Relaxed structures: F-43m ZnSe(110) on Pm-3m SrZrO3(110)

1 cell of ZnSe(110) on 1 of SrZrO3(110), with [1-10] along [001]; the film is strained by +3.7% and +3.7% in the plane and −2.2% along its normal. The learned potential PET-MAD placed the film on the substrate, for up to three pairs of terminations. DFT then relaxed up to 6 Å on each side of the interface, with the rest of the substrate held and the rest of the film rigid, and the same atoms of each slab alone.

The interface (21 O, 10 Se, 7 Sr, 10 Zn and 7 Zr atoms), relaxed in r2SCAN+rVV10:
55
Lattice="4.1398 0 0 0 5.8546 0 0 0 51.84" pbc="T T F"
O 2.075 4.827 6.586
O 0.002 2.68 7.294
Sr 0.002 0.119 7.443
Zr 2.072 3.133 7.497
O 2.071 1.164 8.657
O 2.069 4.005 9.257
Zr 2.07 0.033 10.335
O 0.001 5.761 10.376
Sr 0 3.079 10.541
O 2.07 1.464 11.851
O 2.07 4.391 11.851
Sr 0 0 13.315
O 0 2.927 13.315
Zr 2.07 2.927 13.315
O 2.07 1.464 14.778
O 2.07 4.391 14.778
O 0 0 16.242
Zr 2.07 0 16.242
Sr 0 2.927 16.242
O 2.07 1.464 17.706
O 2.07 4.391 17.706
Sr 0 0 19.169
O 0 2.927 19.169
Zr 2.07 2.927 19.169
O 2.07 1.464 20.633
O 2.07 4.391 20.633
Sr 0 3.044 21.988
O 0 5.832 22.078
Zr 2.07 5.851 22.118
O 2.071 4.025 23.225
O 2.07 0.976 23.937
O 0.001 2.891 24.568
Zr 2.07 2.894 24.881
Sr 0 5.58 24.879
O 2.07 4.499 26.046
Se 0 1.12 27.57
Zn 2.07 5.504 27.713
Zn 0.001 2.566 29.559
Se 2.071 3.956 29.586
Se 0.002 1.043 31.501
Zn 2.071 5.493 31.517
Zn 0.002 2.553 33.453
Se 2.072 3.97 33.453
Se 0.002 1.043 35.404
Zn 2.072 5.481 35.404
Zn 0.002 2.553 37.355
Se 2.072 3.97 37.355
Se 0.002 1.043 39.307
Zn 2.072 5.481 39.307
Zn 0.005 2.561 41.236
Se 2.073 3.986 41.267
Se 0.003 1.045 43.21
Zn 2.076 5.487 43.265
Zn 0.001 2.977 44.659
Se 2.072 4.07 45.251

The strained slab of F-43m ZnSe(110) alone (10 Se and 10 Zn atoms), relaxed in r2SCAN+rVV10:
20
Lattice="4.1398 0 0 0 5.8546 0 0 0 32" pbc="T T F"
Se 0.003 1.132 7.13
Zn 2.072 0.047 7.723
Zn 0.008 2.555 9.112
Se 2.076 3.967 9.172
Se 0.004 1.056 11.112
Zn 2.078 5.487 11.142
Zn 0.004 2.55 13.071
Se 2.074 3.967 13.071
Se 0.004 1.04 15.023
Zn 2.074 5.477 15.023
Zn 0.004 2.55 16.974
Se 2.074 3.967 16.974
Se 0.004 1.04 18.925
Zn 2.074 5.477 18.925
Zn 0.007 2.558 20.854
Se 2.074 3.983 20.886
Se 0.005 1.042 22.829
Zn 2.078 5.483 22.883
Zn 0.003 2.974 24.277
Se 2.074 4.067 24.87
